Relaxed surfaces of ScZr3Si4Te4 (P4mm)

Miller indices refer to the conventional cell with roughly a = 5.2 Å, c = 9.3 Å. A slab's termination, or an adsorbate's site, needn't be the most stable one. Unless it was free, the lattice is the bulk crystal's, which may come from another functional.

A (001) slab (2 Sc, 8 Si, 8 Te and 6 Zr atoms), relaxed in r2SCAN+rVV10 with the first 8 atoms held:
24
Lattice="5.2105 0 0 0 5.2105 0 0 0 31.808" pbc="T T F"
Zr 2.605 2.605 13.142
Sc 0 0 13.188
Te 2.605 0 14.45
Te 0 2.605 14.45
Te 0 0 17.372
Te 2.605 2.605 17.358
Zr 2.605 0 18.698
Zr 0 2.605 18.698
Te 0 0 7.478
Te 2.605 2.605 7.459
Zr 2.605 0 8.841
Zr 0 2.605 8.841
Si 1.303 1.303 10.983
Si 3.908 1.303 10.983
Si 1.303 3.908 10.983
Si 3.908 3.908 10.983
Si 1.301 1.301 20.844
Si 3.909 1.301 20.844
Si 1.301 3.909 20.844
Si 3.909 3.909 20.844
Zr 2.605 2.605 23.008
Sc 0 0 23.063
Te 2.605 0 24.342
Te 0 2.605 24.342

A (102) slab (3 Sc, 12 Si, 12 Te and 9 Zr atoms), relaxed in r2SCAN+rVV10 with the first 14 atoms held:
36
Lattice="5.2105 0 0 0 14.3449 0 0 0 27.2104" pbc="T T F"
Zr 2.605 6.366 11.599
Zr 0 13.969 12.054
Te 0 7.265 12.549
Si 1.305 2.042 12.718
Si 3.906 2.042 12.718
Te 0 11.165 12.881
Sc 0 4.505 13.423
Zr 2.605 12.076 13.845
Te 2.605 5.372 14.339
Si 1.305 0.153 14.506
Si 3.906 0.153 14.506
Te 2.605 9.263 14.661
Zr 2.605 2.58 15.179
Zr 0 10.184 15.635
Te 2.605 2.664 7.448
Zr 0 3.359 8.524
Te 0 0.547 9.259
Si 1.305 5.626 9.27
Si 3.906 5.626 9.27
Sc 0 8.039 9.907
Te 2.605 9.052 10.035
Zr 2.605 1.513 10.214
Si 1.283 3.889 10.969
Si 3.928 3.889 10.969
Te 2.605 13.033 11.05
Te 0 3.485 16.155
Si 1.323 12.626 16.28
Si 3.888 12.626 16.28
Sc 0 0.708 17.051
Te 0 7.501 17.29
Zr 2.605 8.59 17.344
Te 2.605 1.63 17.98
Si 1.273 10.867 17.985
Si 3.937 10.867 17.985
Zr 2.605 13.204 18.724
Te 0 13.725 19.833
